Relaxed structures from a DFT study of a Si dangling bond (backed by three O) near the interface of nitrided SiO2 on Si(110)

They can include metastable forms and reference structures, such as a clean host or a free molecule. Learned potentials proposed many of the starting structures, and made any amorphous part.

A periodic cell (H3N8O68Si155, net moment 1 μB), relaxed in r2SCAN:
234
Lattice="10.8886 0 0 0 11.5491 0 -0.726 -0.4287 31.4864" pbc="T T T"
Si 1.324 7.774 0.528
Si 2.539 5.648 0.678
Si 7.75 1.776 0.86
Si 7.96 5.518 0.932
Si 6.67 7.496 0.916
Si 2.809 9.535 0.874
Si 6.539 11.342 0.917
Si 7.958 9.455 1.018
Si 1.247 11.35 0.969
Si 2.349 1.891 1.066
Si 1.081 3.864 1.08
Si 6.503 3.703 1.153
Si 10.78 7.617 2.594
Si 9.321 1.78 2.691
Si 3.829 5.715 2.728
Si 9.349 5.718 2.811
Si 5.3 7.542 2.84
Si 3.789 1.775 2.938
Si 10.604 3.754 2.922
Si 3.959 9.478 2.888
Si 9.356 9.497 2.889
Si 5.218 11.43 2.862
Si 10.729 11.417 2.867
Si 5.103 3.74 2.97
Si 1.135 7.592 4.642
Si 7.976 1.809 4.665
Si 2.487 5.674 4.677
Si 7.976 5.684 4.743
Si 2.513 9.492 4.744
Si 6.623 11.439 4.748
Si 1.147 3.73 4.782
Si 6.61 3.746 4.768
Si 6.612 7.58 4.78
Si 7.974 9.5 4.792
Si 1.151 11.421 4.811
Si 2.489 1.796 4.86
Si 9.318 1.813 6.628
Si 3.869 5.659 6.615
Si 10.68 7.588 6.613
Si 3.896 1.81 6.732
Si 5.253 3.743 6.689
Si 10.681 3.737 6.692
Si 9.325 5.661 6.674
Si 5.231 7.582 6.678
Si 3.876 9.508 6.67
Si 9.314 9.504 6.716
Si 5.251 11.429 6.68
Si 10.668 11.427 6.708
Si 1.156 -0.113 8.617
Si 2.525 1.808 8.644
Si 7.959 1.809 8.569
Si 1.162 3.732 8.599
Si 6.605 3.74 8.606
Si 2.517 5.661 8.554
Si 7.966 5.665 8.605
Si 1.154 7.585 8.554
Si 6.593 7.58 8.603
Si 2.514 9.512 8.59
Si 7.955 9.503 8.635
Si 6.599 11.43 8.618
Si -0.202 -0.116 10.536
Si 9.327 1.806 10.498
Si -0.199 3.732 10.512
Si 5.237 3.739 10.515
Si 3.871 5.661 10.486
Si 9.33 5.662 10.532
Si -0.197 7.589 10.505
Si 5.23 7.587 10.515
Si 3.871 9.51 10.518
Si 5.238 -0.12 10.554
Si 3.883 1.808 10.567
Si 9.324 9.509 10.554
Si 7.955 1.8 12.417
Si 1.16 3.726 12.429
Si 6.606 3.729 12.42
Si 2.516 5.664 12.412
Si 1.155 7.591 12.443
Si 6.597 7.595 12.431
Si 1.159 -0.115 12.46
Si 6.6 -0.117 12.489
Si 2.528 1.798 12.496
Si 7.955 5.67 12.454
Si 2.525 9.516 12.45
Si 7.966 9.51 12.488
Si -0.27 3.721 14.291
Si 5.226 3.714 14.316
Si 3.917 5.662 14.303
Si -0.213 -0.115 14.37
Si 3.882 1.781 14.442
Si 9.288 1.782 14.351
Si 9.31 5.668 14.387
Si -0.207 7.593 14.381
Si 5.257 7.608 14.357
Si 3.911 9.542 14.361
Si 9.329 9.519 14.42
Si 5.293 -0.118 14.471
Si 1.11 3.737 16.149
Si 6.586 3.699 16.206
Si 2.495 5.626 16.152
Si 1.272 7.613 16.217
Si 6.683 7.635 16.236
Si 1.076 -0.13 16.334
Si 2.416 1.816 16.314
Si 7.949 1.796 16.298
Si 7.915 5.646 16.302
Si 2.545 9.573 16.262
Si 8.076 9.519 16.427
Si 6.617 -0.163 16.477
Si 3.925 5.646 17.968
Si 5.219 7.572 18.016
Si 5.227 3.723 18.092
Si -0.164 3.781 18.082
Si 9.428 5.71 18.084
Si 0.004 7.508 18.149
Si 3.743 1.792 18.241
Si 9.32 1.88 18.2
Si 3.792 9.391 18.248
Si -0.264 -0.062 18.319
Si 5.084 -0.091 18.349
Si 9.482 9.383 18.39
O 0.95 3.974 19.3
O 6.328 4.024 19.319
H 8.451 1.95 19.41
O 3.2 5.832 19.437
O 5.937 7.474 19.492
O 2.752 8.913 19.455
O 0.719 0.238 19.606
O 9.053 5.947 19.702
N 0.653 7.094 19.765
O 8.622 9.035 19.762
O 5.627 0.413 19.879
N 3.157 1.428 19.903
Si 1.849 8.075 20.538
Si 1.657 1.053 20.632
Si 10.279 6.344 20.734
Si 4.612 1.297 20.842
Si 1.044 3.915 20.925
Si 5.997 4.049 20.915
Si 3.441 5.685 21.036
O 4.954 2.851 21.13
Si 5.91 7.145 21.07
O 0.886 2.342 21.279
N 5.184 5.555 21.338
Si 8.542 8.465 21.287
O 1.099 9.243 21.388
O 2.506 4.424 21.451
O 7.422 7.327 21.535
N -0.233 4.882 21.587
O 7.335 3.575 21.714
N 2.818 7.167 21.697
O 9.837 7.575 21.705
O 2.007 0.116 21.888
O 5.138 8.306 21.904
O 8.297 9.77 22.185
O 4.661 0.658 22.318
O 8.239 0.913 22.337
Si 1.703 10.227 22.514
Si 7.803 2.434 22.798
Si 3.795 8.129 22.791
O 3.067 9.545 23.062
Si 8.039 11.032 23.139
Si 10.006 4.509 23.155
O 9.178 3.106 23.366
O 8.984 5.674 23.627
Si 5.506 0.763 23.696
O 6.473 2.112 23.736
O 0.651 10.437 23.688
O 6.529 11.049 23.739
O 0.476 4.482 24.05
O 4.213 7.561 24.254
O 9.046 10.862 24.383
O 6.737 6.845 24.507
O 4.408 0.679 24.895
Si 8.164 6.175 24.946
Si -0.341 10.634 24.916
Si 5.321 6.972 25.286
Si 0.917 5.191 25.426
O 0.791 6.828 25.392
O 9.047 7.353 25.632
O 4.815 5.511 25.698
O 0.044 0.421 25.751
O 2.381 4.635 25.842
O -0.185 9.323 25.863
Si -0.363 7.737 26.142
Si 4.126 -0.076 26.301
O 4.942 10.1 26.288
O -0.256 4.765 26.465
Si 3.819 4.676 26.622
O 5.545 7.728 26.714
O 2.596 11.07 26.71
O 4.628 3.279 26.829
Si -0.447 0.809 27.242
O 8.957 0.16 27.384
Si 5.606 9.176 27.424
O 4.727 0.801 27.511
O -0.466 2.389 27.49
O 7.125 9.687 27.641
O -0.279 7.448 27.733
Si -0.206 3.94 27.837
Si 4.838 2.289 28.097
O 3.568 5.316 28.094
Si 1.88 10.738 28.144
O 0.599 0.152 28.3
O 1.474 9.194 28.4
Si 8.193 10.662 28.351
O 1.25 4.168 28.48
O 9.585 4.548 28.857
O 4.79 9.215 28.853
O 6.199 2.287 28.974
Si 0.685 7.876 28.956
O 9.332 9.722 29.006
O 3.63 2.694 29.073
Si 2.308 5.216 29.12
O 1.759 6.717 29.242
O 2.948 11.052 29.338
O 7.438 -0.01 29.479
O 8.601 2.386 29.787
Si 7.254 1.526 29.974
Si 3.985 10.002 30.04
Si 9.12 3.847 30.236
H 2.72 0.975 30.522
N -0.12 8.02 30.488
Si 9.661 9.339 30.537
Si 3.432 3.103 30.625
N 2.639 4.645 30.704
O 8.057 4.797 31
O 3.111 9.054 31.034
O 4.969 10.879 30.971
N 2.637 1.729 31.198
O -0.502 3.542 31.169
H 5.067 7.102 31.196
O 8.268 8.938 31.228
O -0.572 10.659 31.23
O 4.882 3.362 31.269

A periodic cell (H3N8O68Si155, charge +1), relaxed in r2SCAN:
234
Lattice="10.8886 0 0 0 11.5491 0 -0.726 -0.4287 31.4864" pbc="T T T"
Si 1.306 7.777 0.53
Si 2.523 5.654 0.682
Si 7.739 1.786 0.859
Si 7.953 5.53 0.937
Si 6.663 7.505 0.916
Si 2.797 9.534 0.873
Si 6.529 11.35 0.918
Si 7.949 9.465 1.018
Si 1.243 11.356 0.969
Si 2.346 1.895 1.071
Si 6.493 3.715 1.147
Si 1.073 3.864 1.082
Si 10.769 7.622 2.597
Si 9.315 1.786 2.69
Si 3.822 5.721 2.727
Si 9.341 5.722 2.815
Si 5.294 7.547 2.841
Si 3.786 1.78 2.941
Si 10.596 3.759 2.923
Si 3.952 9.48 2.885
Si 9.349 9.503 2.888
Si 5.21 11.434 2.863
Si 10.723 11.421 2.866
Si 5.097 3.746 2.968
Si 1.132 7.596 4.643
Si 7.969 1.812 4.665
Si 2.482 5.679 4.677
Si 7.97 5.689 4.747
Si 2.508 9.497 4.744
Si 6.618 11.442 4.748
Si 1.142 3.734 4.782
Si 6.606 3.751 4.767
Si 6.606 7.584 4.781
Si 7.969 9.504 4.793
Si 1.147 11.426 4.809
Si 2.484 1.8 4.861
Si 9.315 1.816 6.628
Si 3.866 5.663 6.615
Si 10.676 7.592 6.614
Si 3.894 1.814 6.732
Si 5.25 3.746 6.689
Si 10.677 3.74 6.693
Si 9.323 5.665 6.676
Si 5.228 7.586 6.68
Si 3.874 9.511 6.67
Si 9.312 9.508 6.716
Si 5.247 11.432 6.68
Si 10.665 11.431 6.708
Si 1.156 -0.111 8.616
Si 6.599 -0.117 8.618
Si 2.524 1.81 8.644
Si 7.958 1.811 8.569
Si 1.162 3.734 8.598
Si 6.605 3.742 8.605
Si 2.516 5.663 8.555
Si 7.965 5.667 8.607
Si 1.154 7.588 8.554
Si 6.593 7.583 8.604
Si 2.513 9.514 8.592
Si 7.954 9.505 8.636
Si -0.201 -0.115 10.536
Si 9.328 1.807 10.498
Si -0.199 3.733 10.511
Si 5.238 3.739 10.515
Si 3.873 5.662 10.486
Si 9.332 5.664 10.533
Si -0.196 7.59 10.506
Si 5.231 7.588 10.519
Si 3.873 9.511 10.519
Si 5.24 -0.119 10.555
Si 3.885 1.809 10.565
Si 9.326 9.51 10.555
Si 7.959 1.799 12.419
Si 1.164 3.726 12.427
Si 6.61 3.728 12.42
Si 2.519 5.663 12.413
Si 1.159 7.59 12.443
Si 6.601 7.595 12.435
Si 1.163 -0.116 12.458
Si 6.604 -0.118 12.489
Si 2.531 1.797 12.494
Si 7.957 5.67 12.456
Si 2.528 9.515 12.453
Si 7.969 9.509 12.489
Si -0.263 3.721 14.29
Si 5.23 3.712 14.315
Si 3.923 5.66 14.304
Si -0.206 -0.118 14.37
Si 3.886 1.779 14.439
Si 9.296 1.78 14.352
Si 9.316 5.667 14.387
Si -0.201 7.591 14.382
Si 5.262 7.606 14.363
Si 3.915 9.539 14.365
Si 9.336 9.516 14.421
Si 5.297 -0.12 14.47
Si 1.12 3.739 16.147
Si 6.593 3.697 16.204
Si 2.51 5.626 16.16
Si 1.28 7.607 16.22
Si 6.688 7.632 16.246
Si 1.086 -0.137 16.334
Si 2.422 1.813 16.31
Si 7.956 1.794 16.298
Si 7.921 5.643 16.304
Si 2.555 9.565 16.272
Si 8.081 9.514 16.428
Si 6.624 -0.165 16.474
Si 3.942 5.651 17.977
Si 5.244 7.574 18.043
Si 5.239 3.723 18.09
Si -0.157 3.773 18.074
Si 9.427 5.7 18.091
Si 0.004 7.497 18.146
Si 3.759 1.793 18.227
Si 9.326 1.873 18.202
Si -0.255 -0.069 18.314
Si 5.097 -0.093 18.343
Si 3.804 9.388 18.261
Si 9.49 9.376 18.385
O 0.97 3.967 19.292
O 6.336 4.019 19.33
H 8.466 1.945 19.419
O 3.211 5.836 19.451
O 5.98 7.482 19.525
O 2.763 8.913 19.479
O 0.729 0.225 19.605
O 9.051 5.943 19.721
N 0.65 7.091 19.78
O 8.644 9.013 19.783
O 5.641 0.412 19.878
N 3.172 1.438 19.895
Si 1.852 8.07 20.543
Si 1.678 1.043 20.613
Si 10.291 6.323 20.731
Si 4.622 1.291 20.835
Si 1.075 3.892 20.905
Si 6.003 4.04 20.919
Si 3.45 5.68 21.043
Si 5.916 7.137 21.092
O 4.971 2.84 21.156
O 0.904 2.327 21.281
Si 8.562 8.447 21.29
N 5.195 5.549 21.359
O 1.091 9.224 21.409
O 2.518 4.417 21.461
N -0.217 4.851 21.581
O 7.425 7.321 21.624
O 7.346 3.577 21.731
N 2.819 7.158 21.711
O 9.828 7.521 21.756
O 2.048 0.1 21.861
O 5.148 8.292 21.945
O 8.328 9.721 22.238
O 4.672 0.637 22.31
O 8.235 0.885 22.311
Si 1.71 10.232 22.504
Si 7.797 2.401 22.78
Si 3.782 8.125 22.797
Si 10.045 4.417 23.115
O 3.055 9.535 23.086
Si 8.043 11.021 23.138
O 9.189 3.054 23.359
O 8.934 5.558 23.603
Si 5.504 0.737 23.69
O 6.485 2.082 23.736
O 0.646 10.496 23.658
O 6.532 11.021 23.733
O 0.456 4.476 24.068
O 4.201 7.559 24.275
O 9.045 10.88 24.392
Si 8.242 6.622 24.486
O 6.7 6.79 24.502
O 4.409 0.657 24.888
Si -0.325 10.695 24.896
Si 5.265 6.975 25.329
Si 0.906 5.192 25.439
O 0.78 6.836 25.355
O 9.075 7.443 25.512
O 0.049 0.469 25.741
O 4.828 5.5 25.723
O 2.378 4.659 25.832
O -0.149 9.363 25.824
Si -0.302 7.795 26.122
Si 4.111 -0.087 26.298
O 4.924 10.082 26.289
O -0.279 4.801 26.473
Si 3.808 4.661 26.638
O 5.596 7.738 26.71
O 2.579 11.059 26.694
O 4.607 3.264 26.823
Si -0.451 0.832 27.24
O 8.962 0.163 27.366
Si 5.611 9.194 27.439
O 4.709 0.791 27.505
O -0.492 2.414 27.472
O 7.131 9.706 27.625
O -0.331 7.479 27.694
Si -0.216 3.954 27.846
Si 4.82 2.276 28.102
O 3.562 5.322 28.094
Si 1.867 10.738 28.136
O 0.6 0.174 28.287
O 1.258 4.157 28.447
O 1.433 9.194 28.366
Si 8.196 10.68 28.35
O 9.59 4.573 28.868
Si 0.644 7.885 28.946
O 4.792 9.207 28.855
O 6.183 2.284 28.965
O 9.331 9.733 28.998
O 3.612 2.698 29.068
Si 2.292 5.216 29.116
O 1.709 6.708 29.175
O 2.94 11.034 29.323
O 7.437 0.007 29.467
O 8.582 2.413 29.762
Si 7.245 1.54 29.977
Si 3.976 9.995 30.045
Si 9.114 3.858 30.245
H 2.715 0.982 30.523
N -0.143 8.02 30.475
Si 9.649 9.352 30.538
Si 3.42 3.111 30.625
N 2.618 4.655 30.695
O 8.058 4.813 31.003
O 3.093 9.043 31.021
O 4.958 10.877 30.966
N 2.627 1.737 31.196
O -0.506 3.527 31.162
H 5.063 7.108 31.193
O 8.251 8.96 31.216
O -0.57 10.667 31.22
O 4.871 3.381 31.259

A periodic cell (H3N8O68Si155, charge +1), relaxed in r2SCAN:
234
Lattice="10.8886 0 0 0 11.5491 0 -0.726 -0.4287 31.4864" pbc="T T T"
Si 1.23 7.77 0.412
Si 2.452 5.663 0.624
Si 7.687 1.796 0.801
Si 2.754 9.496 0.819
Si 7.938 5.535 0.928
Si 6.644 7.507 0.907
Si 1.23 11.342 0.941
Si 6.477 11.354 0.868
Si 7.912 9.481 0.991
Si 2.33 1.889 1.063
Si 6.454 3.734 1.111
Si 1.039 3.846 1.076
Si 10.741 7.624 2.552
Si 9.278 1.786 2.652
Si 3.784 5.72 2.685
Si 9.321 5.721 2.809
Si 5.269 7.538 2.829
Si 3.912 9.462 2.848
Si 5.181 11.42 2.834
Si 10.702 11.422 2.84
Si 3.774 1.777 2.929
Si 5.076 3.751 2.949
Si 10.571 3.755 2.924
Si 9.322 9.507 2.862
Si 7.95 1.807 4.645
Si 1.113 7.597 4.612
Si 2.467 5.679 4.658
Si 7.957 5.688 4.746
Si 2.493 9.495 4.728
Si 6.597 11.433 4.725
Si 1.129 3.732 4.777
Si 6.589 3.752 4.753
Si 6.588 7.581 4.775
Si 7.956 9.499 4.78
Si 1.131 11.427 4.791
Si 2.474 1.799 4.853
Si 9.308 1.814 6.615
Si 3.859 5.663 6.606
Si 10.676 7.591 6.604
Si 3.889 1.812 6.726
Si 5.246 3.746 6.686
Si 10.674 3.738 6.696
Si 9.319 5.665 6.675
Si 5.224 7.585 6.686
Si 3.867 9.511 6.662
Si 9.307 9.505 6.707
Si 5.245 11.43 6.674
Si 10.663 11.429 6.702
Si 1.161 -0.111 8.617
Si 6.606 -0.117 8.615
Si 2.532 1.81 8.648
Si 7.967 1.811 8.571
Si 1.167 3.734 8.604
Si 6.611 3.743 8.605
Si 2.525 5.663 8.561
Si 7.973 5.668 8.615
Si 1.161 7.588 8.551
Si 6.598 7.583 8.618
Si 2.522 9.514 8.597
Si 7.963 9.505 8.64
Si -0.183 -0.115 10.548
Si 9.345 1.809 10.505
Si -0.18 3.737 10.528
Si 5.26 3.74 10.528
Si 3.892 5.664 10.499
Si 9.347 5.666 10.543
Si -0.178 7.591 10.514
Si 3.892 9.513 10.53
Si 5.262 -0.116 10.565
Si 3.903 1.81 10.57
Si 5.252 7.59 10.55
Si 9.341 9.511 10.563
Si 7.998 1.804 12.443
Si 1.193 3.732 12.445
Si 6.639 3.731 12.438
Si 2.55 5.669 12.437
Si 1.191 -0.115 12.473
Si 6.634 -0.111 12.505
Si 2.558 1.8 12.506
Si 7.987 5.674 12.478
Si 1.188 7.594 12.453
Si 6.628 7.598 12.481
Si 2.56 9.516 12.474
Si 7.998 9.513 12.512
Si -0.211 3.737 14.327
Si 5.264 3.718 14.341
Si 3.958 5.67 14.338
Si -0.156 -0.122 14.403
Si 9.349 1.787 14.38
Si 9.357 5.676 14.409
Si -0.156 7.597 14.404
Si 5.304 7.609 14.434
Si 3.954 9.539 14.394
Si 9.375 9.518 14.445
Si 5.332 -0.115 14.49
Si 3.916 1.784 14.454
Si 6.636 3.705 16.228
Si 1.174 3.77 16.194
Si 2.589 5.658 16.229
Si 1.328 7.618 16.25
Si 2.454 1.824 16.327
Si 8.002 1.803 16.32
Si 7.973 5.643 16.334
Si 6.734 7.631 16.346
Si 2.639 9.551 16.332
Si 1.145 -0.149 16.373
Si 6.669 -0.158 16.494
Si 8.123 9.518 16.459
Si 5.284 3.741 18.115
Si -0.099 3.777 18.128
Si 4.038 5.696 18.063
Si 9.461 5.697 18.139
Si 3.801 1.809 18.229
Si 9.368 1.88 18.227
Si 0.045 7.491 18.173
Si -0.223 -0.069 18.339
Si 5.411 7.583 18.26
Si 3.905 9.377 18.342
Si 5.147 -0.071 18.365
Si 9.529 9.367 18.416
O 1.049 3.949 19.329
H 8.505 1.95 19.442
O 6.361 4.06 19.372
O 3.283 5.816 19.529
O 2.815 8.914 19.521
O 0.758 0.231 19.627
O 9.063 5.989 19.767
N 0.702 7.082 19.804
O 6.194 7.502 19.769
O 8.676 8.966 19.832
O 5.689 0.458 19.891
N 3.208 1.457 19.886
Si 1.726 1.046 20.618
Si 1.895 8.072 20.575
Si 10.35 6.299 20.747
Si 4.647 1.317 20.841
Si 1.125 3.883 20.951
Si 6.023 4.051 20.957
Si 3.489 5.69 21.126
O 4.968 2.873 21.169
O 0.964 2.316 21.318
Si 5.981 7.137 21.325
Si 8.7 8.502 21.359
O 1.109 9.223 21.419
O 2.552 4.431 21.535
N 5.248 5.561 21.474
N -0.193 4.824 21.575
O 2.137 0.077 21.828
O 7.356 3.585 21.756
N 2.857 7.177 21.756
O 9.904 7.508 21.791
O 7.532 7.383 22.07
O 5.184 8.295 22.115
O 8.173 0.901 22.23
O 4.679 0.659 22.307
O 8.445 9.783 22.256
Si 1.713 10.253 22.507
Si 7.791 2.398 22.792
Si 3.76 8.129 22.904
Si 9.983 4.409 23.101
Si 8.036 11.082 23.121
O 3.023 9.54 23.151
O 9.205 2.995 23.344
O 8.81 5.491 23.442
O 0.589 10.607 23.571
Si 5.498 0.724 23.696
O 6.519 10.996 23.686
O 6.491 2.06 23.759
Si 8.084 6.837 23.831
O 0.377 4.476 24.07
O 6.608 6.757 24.391
O 4.112 7.532 24.367
O 9.021 11.057 24.378
Si -0.35 10.788 24.843
O 4.395 0.619 24.878
O 9.007 7.657 24.87
O 0.634 6.87 25.238
Si 5.279 6.925 25.322
Si 0.827 5.248 25.41
O 0.065 0.529 25.711
O 4.833 5.456 25.731
O -0.216 9.426 25.708
O 2.325 4.766 25.776
Si -0.53 7.852 25.849
Si 4.061 -0.131 26.284
O 4.883 10.046 26.275
O -0.299 4.838 26.493
Si 3.739 4.671 26.601
O 2.525 11.001 26.645
O 5.623 7.704 26.693
O 4.459 3.226 26.774
Si -0.488 0.843 27.203
O 8.932 0.152 27.291
O -0.602 2.417 27.444
Si 5.594 9.157 27.412
O 4.624 0.764 27.496
O -0.615 7.558 27.455
O 7.101 9.708 27.587
Si -0.243 3.935 27.822
Si 4.732 2.265 28.059
O 3.497 5.324 28.066
Si 1.782 10.671 28.073
O 0.559 0.167 28.244
O 1.287 9.138 28.246
Si 8.156 10.699 28.294
O 1.261 4.004 28.381
Si 0.41 7.838 28.731
O 4.777 9.169 28.832
O 6.109 2.299 28.904
O 9.641 4.595 28.901
O 1.419 6.592 28.906
Si 2.181 5.183 29.022
O 9.289 9.773 28.967
O 3.561 2.692 29.059
O 2.852 10.935 29.274
O 7.391 0.042 29.396
O 8.499 2.466 29.695
Si 7.182 1.57 29.91
Si 3.931 9.95 30.003
Si 9.094 3.862 30.238
N -0.239 7.989 30.352
H 2.671 1.011 30.497
Si 9.607 9.357 30.492
Si 3.36 3.146 30.595
N 2.526 4.683 30.626
O 4.889 10.865 30.926
O 8.065 4.841 31.005
O 3.077 8.984 30.994
N 2.6 1.754 31.184
O -0.578 3.427 31.181
H 5.039 7.092 31.187
O 8.21 8.985 31.188
O -0.582 10.644 31.196
O 4.795 3.458 31.253

A periodic cell (H3N8O68Si155, charge -1), relaxed in r2SCAN:
234
Lattice="10.8886 0 0 0 11.5491 0 -0.726 -0.4287 31.4864" pbc="T T T"
Si 1.323 7.767 0.519
Si 2.54 5.641 0.673
Si 7.75 1.765 0.858
Si 7.964 5.507 0.935
Si 6.67 7.484 0.919
Si 2.81 9.525 0.872
Si 6.536 11.333 0.915
Si 7.956 9.446 1.02
Si 1.249 11.341 0.97
Si 2.352 1.883 1.066
Si 1.084 3.857 1.085
Si 6.506 3.692 1.158
Si 10.781 7.609 2.592
Si 9.32 1.772 2.691
Si 3.827 5.706 2.727
Si 9.351 5.709 2.813
Si 5.3 7.532 2.843
Si 3.79 1.765 2.94
Si 10.605 3.745 2.927
Si 3.957 9.468 2.889
Si 9.355 9.488 2.891
Si 5.218 11.419 2.864
Si 10.73 11.408 2.869
Si 5.102 3.731 2.974
Si 1.134 7.584 4.642
Si 7.976 1.801 4.667
Si 2.487 5.667 4.678
Si 7.976 5.677 4.745
Si 2.512 9.484 4.746
Si 6.623 11.431 4.749
Si 1.147 3.722 4.786
Si 6.61 3.739 4.771
Si 6.612 7.573 4.782
Si 7.974 9.492 4.795
Si 1.151 11.413 4.812
Si 2.489 1.788 4.862
Si 9.318 1.808 6.63
Si 3.869 5.655 6.616
Si 10.68 7.583 6.614
Si 3.896 1.806 6.734
Si 5.253 3.738 6.692
Si 10.681 3.731 6.696
Si 9.325 5.657 6.676
Si 5.232 7.577 6.68
Si 3.877 9.504 6.671
Si 9.315 9.5 6.718
Si 5.252 11.424 6.682
Si 10.669 11.422 6.711
Si 1.158 -0.114 8.618
Si 2.527 1.806 8.646
Si 7.961 1.806 8.57
Si 1.164 3.731 8.601
Si 6.606 3.739 8.607
Si 2.518 5.659 8.555
Si 7.968 5.663 8.607
Si 1.156 7.584 8.554
Si 6.595 7.579 8.604
Si 2.515 9.51 8.592
Si 7.957 9.501 8.637
Si 6.601 11.429 8.619
Si -0.2 -0.115 10.537
Si 9.33 1.809 10.498
Si -0.197 3.734 10.514
Si 5.239 3.74 10.517
Si 3.873 5.663 10.486
Si 9.333 5.665 10.532
Si -0.195 7.59 10.505
Si 5.232 7.588 10.517
Si 3.874 9.512 10.518
Si 5.241 -0.118 10.556
Si 3.886 1.81 10.568
Si 9.327 9.511 10.554
Si 7.958 1.805 12.417
Si 1.163 3.732 12.43
Si 6.609 3.735 12.421
Si 2.519 5.668 12.412
Si 1.158 7.596 12.442
Si 6.6 7.6 12.431
Si 2.528 9.52 12.45
Si 1.162 -0.109 12.459
Si 6.603 -0.111 12.49
Si 2.532 1.802 12.498
Si 7.958 5.675 12.454
Si 7.969 9.515 12.488
Si -0.266 3.729 14.292
Si 5.23 3.721 14.317
Si 3.92 5.669 14.303
Si -0.21 -0.108 14.37
Si 3.885 1.789 14.444
Si 9.291 1.789 14.351
Si 9.313 5.675 14.387
Si -0.204 7.6 14.381
Si 5.26 7.615 14.358
Si 3.914 9.549 14.36
Si 9.332 9.526 14.42
Si 5.297 -0.11 14.472
Si 1.112 3.746 16.151
Si 6.588 3.707 16.209
Si 2.497 5.635 16.152
Si 1.274 7.623 16.218
Si 6.687 7.642 16.237
Si 1.079 -0.121 16.334
Si 2.42 1.824 16.315
Si 7.952 1.804 16.297
Si 7.92 5.653 16.303
Si 2.548 9.581 16.259
Si 8.08 9.527 16.427
Si 6.619 -0.155 16.479
Si 3.925 5.651 17.969
Si 5.22 7.577 18.016
Si 5.229 3.73 18.096
Si -0.159 3.791 18.087
Si 9.432 5.72 18.086
Si 3.742 1.799 18.245
Si 9.323 1.89 18.199
Si 0.008 7.518 18.152
Si 3.795 9.398 18.246
Si -0.262 -0.054 18.319
Si 5.085 -0.084 18.351
Si 9.482 9.391 18.392
O 0.953 3.98 19.303
O 6.328 4.032 19.322
H 8.452 1.958 19.406
O 3.2 5.838 19.435
O 2.753 8.918 19.447
O 5.931 7.476 19.49
O 0.718 0.249 19.606
O 9.055 5.96 19.698
N 0.656 7.101 19.762
O 8.617 9.05 19.756
O 5.626 0.421 19.88
N 3.155 1.428 19.903
Si 1.851 8.082 20.537
Si 1.654 1.063 20.637
Si 10.277 6.354 20.741
Si 4.611 1.305 20.846
Si 1.038 3.929 20.934
Si 5.996 4.057 20.921
Si 3.44 5.694 21.037
O 4.946 2.862 21.121
Si 5.911 7.153 21.073
O 0.886 2.353 21.279
N 5.182 5.563 21.335
Si 8.54 8.479 21.288
O 2.507 4.431 21.449
O 1.103 9.257 21.377
O 7.424 7.337 21.519
N -0.233 4.897 21.588
O 7.329 3.573 21.713
N 2.819 7.176 21.693
O 9.843 7.602 21.69
O 1.998 0.125 21.894
O 5.133 8.318 21.894
O 8.288 9.791 22.171
O 4.658 0.668 22.32
O 8.233 0.923 22.348
Si 1.699 10.231 22.516
Si 7.806 2.449 22.813
Si 3.799 8.136 22.796
O 3.067 9.555 23.054
Si 8.034 11.039 23.143
Si 9.984 4.546 23.171
O 9.19 3.111 23.353
O 8.976 5.704 23.617
Si 5.505 0.773 23.701
O 6.467 2.121 23.74
O 0.643 10.428 23.686
O 6.523 11.056 23.742
O 0.476 4.488 24.044
O 4.211 7.57 24.252
O 9.041 10.859 24.383
O 6.749 6.874 24.488
O 4.403 0.682 24.897
Si -0.349 10.613 24.92
Si 8.114 6.03 25.047
Si 5.35 6.969 25.264
Si 0.921 5.192 25.421
O 0.799 6.826 25.405
O 9.033 7.327 25.604
O 4.798 5.52 25.677
O 0.041 0.404 25.751
O 2.382 4.619 25.836
O -0.193 9.31 25.869
Si -0.404 7.711 26.123
Si 4.128 -0.076 26.303
O 4.953 10.108 26.29
O -0.226 4.751 26.475
Si 3.822 4.683 26.607
O 5.518 7.721 26.713
O 2.6 11.062 26.715
O 4.63 3.285 26.828
Si -0.451 0.795 27.239
O 8.951 0.149 27.385
Si 5.602 9.161 27.416
O 4.723 0.805 27.513
O -0.468 2.372 27.499
O 7.12 9.673 27.65
O -0.295 7.444 27.729
Si -0.201 3.925 27.837
Si 4.843 2.296 28.09
O 3.561 5.312 28.088
Si 1.876 10.723 28.142
O 0.593 0.134 28.299
Si 8.187 10.65 28.349
O 1.479 9.178 28.406
O 1.253 4.133 28.499
O 9.599 4.537 28.867
Si 0.674 7.86 28.94
O 4.785 9.213 28.851
O 6.2 2.284 28.976
O 9.329 9.718 29.011
O 3.637 2.692 29.077
Si 2.305 5.201 29.113
O 1.741 6.697 29.243
O 2.939 11.044 29.343
O 7.435 -0.018 29.48
O 8.603 2.375 29.794
Si 7.253 1.518 29.969
Si 3.983 9.996 30.036
Si 9.124 3.836 30.237
H 2.717 0.971 30.518
N -0.121 8.011 30.485
Si 9.661 9.329 30.537
Si 3.434 3.099 30.625
N 2.644 4.642 30.705
O 8.06 4.786 31.004
O 3.116 9.045 31.038
O 4.965 10.873 30.972
N 2.638 1.723 31.198
O -0.508 3.526 31.183
H 5.067 7.089 31.2
O 8.27 8.927 31.234
O -0.574 10.649 31.237
O 4.882 3.354 31.278
